Relaxed structures: Fm-3m Rb2PbCl6(111) on I4/mcm CsN3(101)

3 cells of Rb2PbCl6(111) on 4 of CsN3(101), with [1-21] along [1-1-1]; the film is strained by +4.6% and −4.4% in the plane and +0.3% along its normal. The learned potential PET-MAD placed the film on the substrate, for up to three pairs of terminations. DFT then relaxed up to 6 Å on each side of the interface, with the rest of the substrate held and the rest of the film rigid, and the same atoms of each slab alone.

The interface (72 Cl, 32 Cs, 96 N, 12 Pb and 24 Rb atoms), relaxed in r2SCAN+rVV10:
236
Lattice="-5.2296 10.9858 0 -12.167 0 0 0 0 56" pbc="T T F"
Cs -1.987 1.709 6.534
Cs -10.685 7.202 6.534
N -11.298 4.242 6.847
N -7.83 9.735 6.847
N -4.175 3.467 7.432
N -12.873 8.96 7.432
N -11.691 3.574 7.726
N -8.223 9.066 7.726
N -5.159 3.229 8.029
N -13.857 8.722 8.029
N -12.111 2.891 8.592
N -6.143 2.986 8.623
N -8.643 8.384 8.592
N -14.841 8.479 8.623
Cs -14.501 5.384 9.133
Cs -11.032 10.877 9.133
Cs -8.318 5.154 9.156
Cs -17.017 10.647 9.156
N -2.66 0.792 9.545
N -11.358 6.285 9.545
N -8.812 0.657 9.875
N -5.344 6.15 9.875
N -2.662 1.728 10.26
N -11.36 7.221 10.26
N -8.796 1.673 10.46
N -5.327 7.166 10.46
N -2.665 2.659 10.977
N -11.364 8.152 10.977
N -8.778 2.692 11.053
N -5.309 8.185 11.053
Cs -11.788 3.62 11.675
Cs -5.703 3.592 11.731
Cs -14.401 9.085 11.731
Cs -8.319 9.113 11.675
N -11.3 0.442 12.3
N -5.216 0.442 12.3
N -13.914 5.935 12.3
N -7.831 5.935 12.3
N -6.11 0.017 12.95
N -0.026 0.017 12.95
N -8.725 5.51 12.95
N -2.641 5.51 12.95
N -9.619 5.084 13.599
N -3.535 5.084 13.599
N -12.233 10.577 13.599
N -6.15 10.577 13.599
Cs -9.152 1.938 14.209
Cs -3.068 1.938 14.209
Cs -11.766 7.43 14.209
Cs -5.683 7.43 14.209
N -12.194 2.868 14.819
N -6.11 2.868 14.819
N -14.808 8.361 14.819
N -8.725 8.361 14.819
N -12.193 3.858 15.468
N -6.11 3.858 15.468
N -14.808 9.351 15.468
N -8.725 9.351 15.468
N -12.194 4.848 16.117
N -6.11 4.848 16.117
N -14.808 10.341 16.117
N -8.725 10.341 16.117
Cs -6.537 0.286 16.727
Cs -0.453 0.286 16.727
Cs -9.152 5.779 16.727
Cs -3.068 5.779 16.727
N -8.685 2.633 17.338
N -2.601 2.633 17.338
N -11.3 8.126 17.338
N -5.216 8.126 17.338
N -9.579 2.207 17.987
N -3.495 2.207 17.987
N -12.194 7.7 17.987
N -6.11 7.7 17.987
N -10.473 1.782 18.636
N -4.389 1.782 18.636
N -13.087 7.275 18.636
N -7.004 7.275 18.636
Cs -12.62 4.128 19.246
Cs -6.537 4.128 19.246
Cs -15.235 9.621 19.246
Cs -9.152 9.621 19.246
N -9.579 5.059 19.856
N -3.495 5.059 19.856
N -12.194 10.552 19.856
N -6.11 10.552 19.856
N -6.964 0.556 20.505
N -0.88 0.556 20.505
N -9.579 6.049 20.505
N -3.495 6.049 20.505
N -6.963 1.541 21.146
N -0.869 1.549 21.138
N -9.575 7.027 21.16
N -3.492 7.031 21.154
Cs -6.558 7.931 21.695
Cs -3.998 2.49 21.798
Cs -12.585 7.955 21.793
Cs -9.91 2.507 21.872
N -12.017 4.9 22.285
N -8.559 10.365 22.425
N -6.157 4.839 22.519
N -14.447 10.422 22.478
N -13.031 4.573 22.782
N -15.535 10.064 22.769
N -16.621 9.714 23.047
N -9.509 9.906 22.951
N -6.863 4.17 23.191
N -14.049 4.248 23.28
N -10.446 9.449 23.498
N -7.576 3.513 23.856
Cs -1.055 1.003 24.137
Cs -9.527 6.082 24.391
Cs -3.964 6.698 24.384
Cs -7.359 0.464 24.937
N -4.244 1.798 24.934
N -10.989 3.357 24.941
N -6.893 7.88 24.913
N -13.036 7.396 24.987
N -10.606 2.304 25.318
N -4.339 2.852 25.457
N -6.306 8.717 25.508
N -10.274 1.229 25.653
N -12.166 7.693 25.722
N -4.424 3.902 25.976
N -5.756 9.569 26.097
Cs -8.976 10.012 26.173
Cs -13.493 4.505 26.27
N -11.281 7.971 26.446
Rb -11.387 0.02 28.316
Cl -4.467 7.129 28.301
Cl -2.321 1.74 28.39
Cl -11.265 3.441 28.636
Cl -8.05 1.998 28.719
Cl -8.258 5.631 28.653
Cl -13.779 9.314 28.721
Cl -5.426 0.055 28.891
Rb -5.21 3.907 28.851
Cl -7.477 9.152 29.113
Cl -13.463 5.714 29.285
Rb -10.845 7.744 29.323
Pb -9.223 3.757 30.104
Pb -14.954 7.556 30.161
Pb -3.267 0.202 30.269
Cl -16.339 9.296 31.284
Cl -4.27 2.146 31.546
Cl -7.191 3.906 31.65
Cl -10.3 5.516 31.618
Cl -3.908 5.768 31.632
Cl -1.253 0.456 31.736
Cl -10.195 1.987 31.659
Rb -7.378 0.252 31.782
Rb -13.233 3.766 31.909
Rb -6.946 7.302 31.865
Cl -13.126 7.898 31.922
Cl -9.598 9.531 31.908
Cl -9.503 0.128 34.655
Rb -3.383 0.131 34.659
Cl -12.328 1.936 34.661
Cl -6.333 1.885 34.679
Rb -9.182 3.793 34.659
Cl -3.135 3.79 34.655
Cl -12.132 5.548 34.679
Cl -5.96 5.598 34.661
Rb -14.981 7.455 34.659
Cl -8.933 7.452 34.655
Cl -5.764 9.209 34.679
Cl -11.759 9.26 34.661
Pb -7.455 0.104 36.131
Pb -13.254 3.766 36.131
Pb -6.886 7.428 36.131
Rb -11.526 0.082 37.607
Cl -5.406 0.069 37.606
Cl -8.372 1.936 37.601
Cl -2.207 1.988 37.587
Cl -11.205 3.731 37.606
Rb -5.157 3.744 37.607
Cl -14.171 5.598 37.601
Cl -8.006 5.65 37.587
Rb -10.956 7.405 37.607
Cl -4.837 7.393 37.606
Cl -13.805 9.312 37.587
Cl -7.803 9.26 37.601
Rb -7.439 0.131 40.531
Cl -1.391 0.128 40.527
Cl -4.217 1.936 40.533
Rb -13.238 3.793 40.531
Cl -7.19 3.79 40.527
Cl -10.016 5.598 40.533
Cl -12.989 7.452 40.527
Rb -6.87 7.455 40.531
Cl -15.815 9.26 40.533
Cl -10.389 1.885 40.551
Cl -4.021 5.548 40.551
Cl -9.819 9.209 40.551
Pb -11.511 0.104 42.003
Pb -5.142 3.766 42.003
Pb -10.941 7.428 42.003
Cl -9.462 0.069 43.478
Rb -3.414 0.082 43.479
Cl -12.428 1.936 43.473
Cl -6.263 1.988 43.459
Rb -9.213 3.744 43.479
Cl -3.094 3.731 43.478
Cl -12.062 5.65 43.459
Cl -6.06 5.598 43.473
Rb -15.012 7.405 43.479
Cl -8.893 7.393 43.478
Cl -11.858 9.26 43.473
Cl -5.693 9.312 43.459
Rb -11.549 0.046 46.373
Cl -5.486 0.032 46.392
Cl -2.354 1.768 46.441
Cl -8.318 1.862 46.414
Cl -11.284 3.694 46.392
Rb -5.181 3.708 46.373
Cl -8.153 5.429 46.441
Cl -14.117 5.524 46.414
Rb -10.979 7.37 46.373
Cl -4.916 7.356 46.392
Cl -13.952 9.091 46.441
Cl -7.749 9.186 46.414
Pb -9.272 3.649 47.936
Pb -15.071 7.311 47.936
Pb -8.703 10.973 47.936
Rb -13.361 3.586 49.07
Rb -6.993 7.248 49.07
Rb -12.792 10.91 49.07
Cl -10.418 1.819 49.312
Cl -4.05 5.481 49.312
Cl -9.849 9.143 49.312
Cl -4.438 1.823 49.357
Cl -7.215 3.618 49.383
Cl -10.237 5.485 49.357
Cl -13.014 7.28 49.383
Cl -16.036 9.147 49.357
Cl -6.646 10.942 49.383

The strained slab of Fm-3m Rb2PbCl6(111) alone (72 Cl, 12 Pb and 24 Rb atoms), relaxed in r2SCAN+rVV10:
108
Lattice="-5.2296 10.9858 0 -12.167 0 0 0 0 34.56" pbc="T T F"
Cl -5.309 0.109 6.947
Cl -11.108 3.764 6.936
Cl -4.737 7.429 6.94
Cl -7.951 2.111 7.148
Cl -2.224 2.113 7.097
Cl -8.024 5.777 7.099
Cl -13.823 9.442 7.098
Cl -13.743 5.775 7.151
Cl -7.385 9.431 7.154
Rb -11.416 0.349 7.322
Rb -5.049 4.013 7.325
Rb -10.843 7.685 7.327
Pb -3.31 0.248 8.461
Pb -9.114 3.908 8.456
Pb -14.908 7.572 8.457
Cl -4.424 1.998 9.914
Cl -10.234 5.654 9.908
Cl -16.029 9.316 9.91
Rb -7.395 0.169 10.022
Cl -10.183 2.104 9.958
Rb -13.2 3.817 10.021
Cl -3.81 5.767 9.959
Rb -6.826 7.483 10.024
Cl -9.609 9.433 9.967
Cl -1.346 0.351 10.067
Cl -7.151 4.01 10.067
Cl -12.946 7.681 10.067
Cl -9.495 0.141 12.914
Rb -3.375 0.144 12.918
Cl -12.32 1.949 12.921
Cl -6.325 1.898 12.939
Rb -9.174 3.806 12.918
Cl -3.126 3.802 12.914
Cl -12.124 5.56 12.939
Cl -5.952 5.611 12.921
Rb -14.973 7.468 12.918
Cl -8.925 7.465 12.914
Cl -5.756 9.222 12.939
Cl -11.751 9.273 12.921
Pb -7.447 0.117 14.39
Pb -13.245 3.779 14.39
Pb -6.877 7.44 14.39
Cl -2.199 2.001 15.846
Cl -7.998 5.663 15.846
Cl -13.797 9.325 15.846
Rb -11.517 0.094 15.866
Cl -5.398 0.082 15.865
Cl -8.364 1.948 15.86
Cl -11.197 3.744 15.865
Rb -5.149 3.756 15.866
Cl -14.163 5.61 15.86
Rb -10.948 7.418 15.866
Cl -4.829 7.406 15.865
Cl -7.795 9.272 15.86
Rb -7.431 0.144 18.79
Cl -1.383 0.141 18.786
Cl -10.381 1.898 18.81
Cl -4.209 1.949 18.793
Rb -13.23 3.806 18.79
Cl -7.182 3.802 18.786
Cl -10.008 5.611 18.793
Cl -4.012 5.56 18.81
Cl -12.981 7.465 18.786
Rb -6.862 7.468 18.79
Cl -9.811 9.222 18.81
Cl -15.806 9.273 18.793
Pb -11.502 0.117 20.262
Pb -5.134 3.779 20.262
Pb -10.933 7.44 20.262
Cl -9.454 0.082 21.737
Rb -3.406 0.094 21.738
Cl -12.42 1.948 21.732
Cl -6.255 2.001 21.718
Cl -3.086 3.744 21.737
Rb -9.205 3.756 21.738
Cl -6.051 5.61 21.732
Cl -12.053 5.663 21.718
Rb -15.004 7.418 21.738
Cl -8.885 7.406 21.737
Cl -11.85 9.272 21.732
Cl -5.685 9.325 21.718
Rb -11.54 0.059 24.632
Rb -5.172 3.721 24.632
Rb -10.971 7.383 24.632
Cl -5.477 0.045 24.651
Cl -2.346 1.78 24.7
Cl -8.31 1.875 24.673
Cl -11.276 3.707 24.651
Cl -8.145 5.442 24.7
Cl -14.109 5.537 24.673
Cl -4.908 7.369 24.651
Cl -13.944 9.104 24.7
Cl -7.741 9.199 24.673
Pb -3.465 0 26.195
Pb -9.264 3.662 26.195
Pb -15.063 7.324 26.195
Rb -13.353 3.599 27.329
Rb -6.985 7.261 27.329
Rb -12.784 10.923 27.329
Cl -10.41 1.832 27.571
Cl -4.43 1.836 27.616
Cl -7.207 3.631 27.643
Cl -10.229 5.498 27.616
Cl -4.042 5.494 27.571
Cl -13.006 7.293 27.643
Cl -16.028 9.16 27.616
Cl -9.841 9.155 27.571
Cl -6.638 10.955 27.643

The interface (72 Cl, 32 Cs, 96 N, 12 Pb and 24 Rb atoms), relaxed in r2SCAN+rVV10:
236
Lattice="-5.2296 10.9858 0 -12.167 0 0 0 0 57.6" pbc="T T F"
N -4.204 3.272 7.228
N -12.902 8.764 7.228
N -5.309 3.177 7.595
N -14.007 8.67 7.595
N -6.423 3.053 7.977
N -15.121 8.546 7.977
Cs -14.538 5.487 8.343
Cs -11.069 10.98 8.343
Cs -8.364 5.275 8.467
Cs -17.062 10.768 8.467
N -2.647 0.649 9.306
N -8.866 0.764 9.265
N -11.345 6.142 9.306
N -5.398 6.257 9.265
N -2.659 1.697 9.837
N -8.883 1.795 9.822
N -11.357 7.19 9.837
N -5.415 7.288 9.822
N -2.664 2.742 10.381
N -8.908 2.83 10.39
N -11.362 8.235 10.381
N -5.44 8.323 10.39
Cs -5.743 3.651 11.052
Cs -14.442 9.144 11.052
Cs -11.885 3.692 11.176
Cs -8.416 9.184 11.176
N -11.453 0.529 11.576
N -5.351 0.524 11.596
N -14.049 6.017 11.596
N -7.985 6.021 11.576
N -6.18 0.059 12.287
N -0.105 0.059 12.278
N -8.803 5.552 12.278
N -2.711 5.552 12.287
N -9.619 5.084 12.984
N -3.535 5.084 12.984
N -12.233 10.577 12.984
N -6.15 10.577 12.984
Cs -9.152 1.938 13.594
Cs -3.068 1.938 13.594
Cs -11.766 7.43 13.594
Cs -5.683 7.43 13.594
N -12.194 2.868 14.204
N -6.11 2.868 14.204
N -14.808 8.361 14.204
N -8.725 8.361 14.204
N -12.193 3.858 14.854
N -6.11 3.858 14.854
N -14.808 9.351 14.854
N -8.725 9.351 14.854
N -12.194 4.848 15.503
N -6.11 4.848 15.503
N -14.808 10.341 15.503
N -8.725 10.341 15.503
Cs -6.537 0.286 16.113
Cs -0.453 0.286 16.113
Cs -9.152 5.779 16.113
Cs -3.068 5.779 16.113
N -8.685 2.633 16.723
N -2.601 2.633 16.723
N -11.3 8.126 16.723
N -5.216 8.126 16.723
N -9.579 2.207 17.372
N -3.495 2.207 17.372
N -12.194 7.7 17.372
N -6.11 7.7 17.372
N -10.473 1.782 18.021
N -4.389 1.782 18.021
N -13.087 7.275 18.021
N -7.004 7.275 18.021
Cs -12.62 4.128 18.632
Cs -6.537 4.128 18.632
Cs -15.235 9.621 18.632
Cs -9.152 9.621 18.632
N -9.579 5.059 19.242
N -3.495 5.059 19.242
N -12.194 10.552 19.242
N -6.11 10.552 19.242
N -6.964 0.556 19.891
N -0.88 0.556 19.891
N -9.579 6.049 19.891
N -3.495 6.049 19.891
N -6.964 1.546 20.54
N -0.88 1.546 20.54
N -9.579 7.039 20.54
N -3.495 7.039 20.54
Cs -10.006 2.477 21.15
Cs -3.922 2.477 21.15
Cs -12.62 7.97 21.15
Cs -6.537 7.97 21.15
N -14.743 10.382 21.603
N -12.199 4.806 21.744
N -6.107 4.807 21.736
N -8.725 10.316 21.776
N -15.656 9.942 22.207
N -6.93 4.319 22.425
N -13.044 4.359 22.436
N -9.454 9.798 22.546
N -16.564 9.502 22.807
N -7.754 3.83 23.109
N -13.889 3.914 23.124
N -10.184 9.282 23.312
Cs -7.226 0.646 23.544
Cs -1.142 0.786 23.612
Cs -9.901 6.13 23.63
Cs -3.904 6.339 23.599
N -6.975 7.213 24.312
N -13.779 8.961 24.344
N -4.101 1.529 24.403
N -10.276 1.582 24.402
N -13.257 7.915 24.435
N -12.757 6.847 24.479
N -10.504 2.607 24.943
N -4.264 2.608 24.859
N -6.756 8.222 24.882
N -4.425 3.681 25.308
N -10.737 3.628 25.482
N -6.538 9.229 25.451
Cs -7.5 4.095 26.331
N -6.801 1.148 26.548
Cs -13.643 4.728 26.464
Cs -9.373 10.039 26.524
N -3.633 6.902 26.591
Cs -15.701 9.981 26.564
N -7.077 0.089 26.976
N -4.715 6.65 26.987
N -5.793 6.412 27.375
N -12.541 9.992 27.383
Cl -6.353 10.18 29.345
Cl -6.777 2.787 29.644
Cl -3.502 4.403 29.637
Cl -12.641 6.373 29.617
Cl -4.275 0.74 29.735
Cl -9.926 0.76 29.723
Cl -9.935 4.415 29.685
Cl -9.36 8.065 29.681
Cl -15.818 8.152 29.921
Rb -12.834 2.521 30.091
Rb -6.547 6.176 30.078
Rb -12.397 9.718 30.189
Pb -8.815 2.638 31.119
Pb -14.679 6.247 31.134
Pb -8.254 9.956 31.053
Cl -1.943 0.788 32.54
Cl -7.055 8.263 32.503
Cl -7.758 0.871 32.615
Cl -13.582 4.471 32.587
Cl -10.818 2.558 32.692
Rb -4.764 2.662 32.713
Cl -7.797 4.439 32.654
Cl -4.49 6.074 32.714
Rb -10.584 6.325 32.714
Cl -13.592 7.988 32.713
Cl -10.19 9.817 32.717
Rb -16.291 10.07 32.756
Cl -11.978 0.886 35.558
Cl -5.834 0.93 35.582
Rb -8.781 2.683 35.562
Cl -2.658 2.66 35.564
Cl -5.609 4.548 35.558
Cl -11.633 4.592 35.582
Rb -14.58 6.345 35.562
Cl -8.457 6.322 35.564
Cl -11.408 8.21 35.558
Cl -5.265 8.254 35.582
Cl -14.256 9.984 35.564
Rb -8.212 10.007 35.562
Pb -4.707 2.709 37.034
Pb -10.506 6.371 37.034
Pb -16.305 10.033 37.034
Cl -9.952 0.823 38.489
Cl -3.796 0.874 38.509
Rb -12.805 2.732 38.51
Cl -6.756 2.75 38.504
Cl -9.595 4.536 38.509
Cl -3.584 4.485 38.489
Cl -12.555 6.412 38.504
Rb -6.437 6.394 38.51
Cl -9.383 8.147 38.489
Cl -15.394 8.198 38.509
Rb -12.236 10.056 38.51
Cl -6.186 10.074 38.504
Cl -7.922 0.886 41.43
Cl -10.769 2.66 41.436
Rb -4.726 2.683 41.433
Cl -13.721 4.548 41.43
Rb -10.524 6.345 41.433
Cl -4.401 6.322 41.436
Cl -7.353 8.21 41.43
Rb -16.323 10.007 41.433
Cl -10.2 9.984 41.436
Cl -1.778 0.93 41.454
Cl -7.577 4.592 41.454
Cl -13.376 8.254 41.454
Pb -12.819 2.709 42.906
Pb -6.451 6.371 42.906
Pb -12.25 10.033 42.906
Cl -5.896 0.823 44.361
Cl -11.907 0.874 44.38
Rb -8.75 2.732 44.381
Cl -2.7 2.75 44.376
Cl -11.695 4.485 44.361
Cl -5.539 4.536 44.38
Rb -14.549 6.394 44.381
Cl -8.499 6.412 44.376
Cl -5.327 8.147 44.361
Cl -11.338 8.198 44.38
Cl -14.298 10.074 44.376
Rb -8.18 10.056 44.381
Cl -3.797 0.962 47.295
Cl -9.816 1.051 47.344
Cl -6.667 2.732 47.317
Rb -12.783 2.768 47.276
Cl -9.595 4.624 47.295
Cl -3.448 4.712 47.344
Cl -12.465 6.394 47.317
Rb -6.415 6.43 47.276
Cl -15.394 8.286 47.295
Cl -9.247 8.374 47.344
Rb -12.214 10.092 47.276
Cl -6.097 10.056 47.317
Pb -8.69 2.826 48.839
Pb -14.488 6.488 48.839
Pb -8.12 10.15 48.839
Rb -4.592 2.884 49.972
Rb -10.39 6.545 49.972
Rb -16.189 10.207 49.972
Cl -1.731 0.986 50.215
Cl -7.53 4.648 50.215
Cl -13.329 8.31 50.215
Cl -7.778 0.982 50.286
Cl -10.762 2.908 50.26
Cl -13.577 4.644 50.286
Cl -4.394 6.57 50.26
Cl -7.209 8.306 50.286
Cl -10.193 10.232 50.26
